Relaxed crystal structures

Zr3C2Bi (P63/mmc), relaxed in r2SCAN+rVV10:
{"group": "P6_3/mmc", "cell": {"a": 3.416, "c": 19.849}, "sites": [["Zr", "2a", 0, 0, 0], ["Zr", "4f", "1/3", "2/3", 0.1274], ["C", "4f", "1/3", "2/3", 0.5702], ["Bi", "2b", 0, 0, 0.25]]}

Ac3Bi2Te (Immm), relaxed in r2SCAN+rVV10:
{"group": "Immm", "cell": {"a": 4.821, "b": 6.805, "c": 14.424}, "sites": [["Ac", "2a", 0, 0, 0], ["Ac", "4i", 0, 0, 0.3307], ["Bi", "4j", 0.5, 0, 0.1659], ["Te", "2d", 0.5, 0, 0.5]]}

Ac3Bi2Te (Immm), relaxed in PBEsol:
{"group": "Immm", "cell": {"a": 4.773, "b": 6.735, "c": 14.268}, "sites": [["Ac", "2a", 0, 0, 0], ["Ac", "4i", 0, 0, 0.3319], ["Bi", "4j", 0.5, 0, 0.1663], ["Te", "2d", 0.5, 0, 0.5]]}

Ti5Bi (Cmmm), relaxed in r2SCAN+rVV10:
{"group": "Cmmm", "cell": {"a": 4.144, "b": 13.235, "c": 4.024}, "sites": [["Ti", "2a", 0, 0, 0], ["Ti", "4i", 0, 0.3245, 0], ["Ti", "4j", 0, 0.1761, 0.5], ["Bi", "2c", 0.5, 0, 0.5]]}

Ti5Bi (P-62m), relaxed in r2SCAN+rVV10:
{"group": "P-62m", "cell": {"a": 5.113, "c": 4.823}, "sites": [["Bi", "1a", 0, 0, 0], ["Ti", "2c", "1/3", "2/3", 0], ["Ti", "3g", 0.3268, 0, 0.5]]}

Ba3BiBr2 (Immm), relaxed in r2SCAN+rVV10:
{"group": "Immm", "cell": {"a": 4.947, "b": 6.823, "c": 14.085}, "sites": [["Ba", "2a", 0, 0, 0], ["Ba", "4i", 0, 0, 0.3329], ["Bi", "2d", 0.5, 0, 0.5], ["Br", "4j", 0.5, 0, 0.1643]]}

Y3Bi2Se (P-3m1), relaxed in r2SCAN+rVV10:
{"group": "P-3m1", "cell": {"a": 4.33, "c": 10.566}, "sites": [["Y", "1a", 0, 0, 0], ["Y", "2d", "1/3", "2/3", 0.3495], ["Bi", "2d", "1/3", "2/3", 0.8246], ["Se", "1b", 0, 0, 0.5]]}

Y3Bi2Se (C2/m), relaxed in r2SCAN+rVV10:
{"group": "C2/m", "cell": {"a": 7.504, "b": 12.966, "c": 7.495, "beta": 109.45}, "sites": [["Y", "4i", 0.2356, 0, 0.7366], ["Y", "8j", 0.2479, 0.1714, 0.2573], ["Bi", "2a", 0, 0, 0], ["Bi", "2d", 0, 0.5, 0.5], ["Bi", "4g", 0, 0.3376, 0], ["Se", "4h", 0, 0.1673, 0.5]]}
